Relaxed surfaces of CoNi3O4 (R-3m)

Miller indices refer to the conventional cell with roughly a = 3.0 Å, c = 29.1 Å. A slab's termination, or an adsorbate's site, needn't be the most stable one. Unless it was free, the lattice is the bulk crystal's, which may come from another functional.

A (01-18) slab (5 Co, 15 Ni and 20 O atoms, net moment 5 μB), relaxed in r2SCAN:
40
Lattice="2.9578 0 0 0 11.8075 0 0 0 22.4084" pbc="T T F"
O 0 2.927 7.025
Co 1.479 4.427 7.031
O 0 5.899 7.035
O 0 11.781 7.047
Ni 1.479 1.449 7.055
Ni 1.479 7.38 7.069
O 0 8.84 7.058
Ni 1.479 10.315 7.068
O 1.479 1.421 9.103
Co 0 2.923 9.101
O 1.479 4.414 9.147
Ni 0 5.876 9.113
O 1.479 7.344 9.12
Ni 0 8.819 9.11
O 1.479 10.286 9.118
Ni 0 11.76 9.1
Co 1.479 1.435 11.204
O 0 2.929 11.218
Ni 1.479 4.401 11.212
O 0 5.875 11.21
Ni 1.479 7.339 11.204
O 0 8.802 11.198
Ni 1.479 10.276 11.196
O 0 11.748 11.19
O 1.479 1.449 13.305
Ni 0 2.917 13.308
O 1.479 4.391 13.291
Ni 0 5.858 13.298
O 1.479 7.333 13.289
Ni 0 8.801 13.296
O 1.479 10.263 13.262
Co 0 11.754 13.307
Ni 1.479 4.362 15.34
Ni 1.479 7.297 15.339
Ni 1.479 1.421 15.353
O 0 2.896 15.362
O 0 5.837 15.351
O 0 8.778 15.373
Co 1.479 10.25 15.377
O 0 11.75 15.384

A (0 1 -1 11) slab (12 Co, 36 Ni and 48 O atoms, net moment 12 μB), relaxed in r2SCAN:
96
Lattice="5.9155 0 0 1.4789 13.4526 0 0 0 25.0232" pbc="T T F"
Co 5.936 0.574 7.148
O 1.461 1.738 7.291
O 4.477 1.714 7.313
Ni 2.969 2.999 7.521
Ni 5.923 3.114 7.579
O 1.499 4.483 7.785
O 4.424 4.479 7.782
Ni 2.961 5.884 8.005
Ni 5.918 5.891 8.005
O 1.478 7.317 8.202
O 4.439 7.318 8.2
Ni 2.952 8.737 8.42
Ni 5.919 8.739 8.42
O 1.476 10.188 8.606
O 4.432 10.178 8.604
Co 2.983 11.635 8.822
Co 5.859 11.634 8.817
O 1.458 13.046 8.885
O 4.423 13.068 9.091
Ni 4.389 1.142 9.259
Ni 1.529 1.151 9.256
O 2.961 2.603 9.564
O 5.923 2.591 9.58
Ni 1.484 4.06 9.79
Ni 4.437 4.06 9.789
O 2.959 5.507 10.032
O 5.918 5.504 10.027
Ni 1.48 6.958 10.227
Ni 4.437 6.958 10.225
O 2.961 8.406 10.445
O 5.912 8.405 10.445
Co 1.478 9.884 10.655
Co 4.436 9.889 10.668
O 2.941 11.361 10.919
O 5.93 11.361 10.916
Ni 1.477 12.811 11.107
Ni 4.434 12.802 11.116
O 1.47 0.802 11.335
O 4.443 0.803 11.339
Ni 2.958 2.252 11.607
Ni 5.916 2.251 11.603
O 4.436 3.7 11.843
O 1.482 3.697 11.855
Ni 2.957 5.155 12.068
Ni 5.919 5.153 12.066
O 1.479 6.613 12.283
O 4.439 6.61 12.283
Co 2.957 8.087 12.511
Co 5.916 8.088 12.512
O 1.479 9.562 12.74
O 4.435 9.565 12.74
Ni 2.955 11.022 12.957
Ni 5.916 11.02 12.955
O 1.475 12.478 13.168
O 4.438 12.475 13.18
Ni 1.478 0.471 13.42
Ni 4.436 0.471 13.416
O 2.951 1.92 13.684
O 5.924 1.92 13.688
Ni 1.481 3.364 13.916
Ni 4.439 3.373 13.907
O 2.943 4.814 14.107
O 5.932 4.814 14.104
Co 1.48 6.291 14.368
Co 4.437 6.287 14.355
O 2.962 7.77 14.578
O 5.912 7.769 14.579
Ni 1.478 9.217 14.796
Ni 4.436 9.217 14.798
O 2.955 10.671 14.996
O 5.914 10.668 14.991
Ni 1.473 12.115 15.233
Ni 4.436 12.115 15.235
O 1.472 0.132 15.443
O 4.433 0.119 15.459
Ni 3.005 1.58 15.764
Ni 5.865 1.571 15.767
O 4.45 3.107 15.932
O 1.499 3.129 16.138
Co 3.015 4.541 16.207
Co 5.89 4.54 16.201
O 1.481 5.987 16.417
O 4.441 5.997 16.419
Ni 2.955 7.436 16.603
Ni 5.921 7.438 16.603
O 1.48 8.858 16.821
O 4.434 8.857 16.823
Ni 2.956 10.284 17.018
Ni 5.913 10.291 17.019
O 1.459 11.692 17.238
O 4.449 11.696 17.241
Ni 2.951 13.061 17.444
Ni 5.905 13.176 17.502
O 2.917 1.008 17.71
O 5.934 0.985 17.732
Co 1.458 2.148 17.875
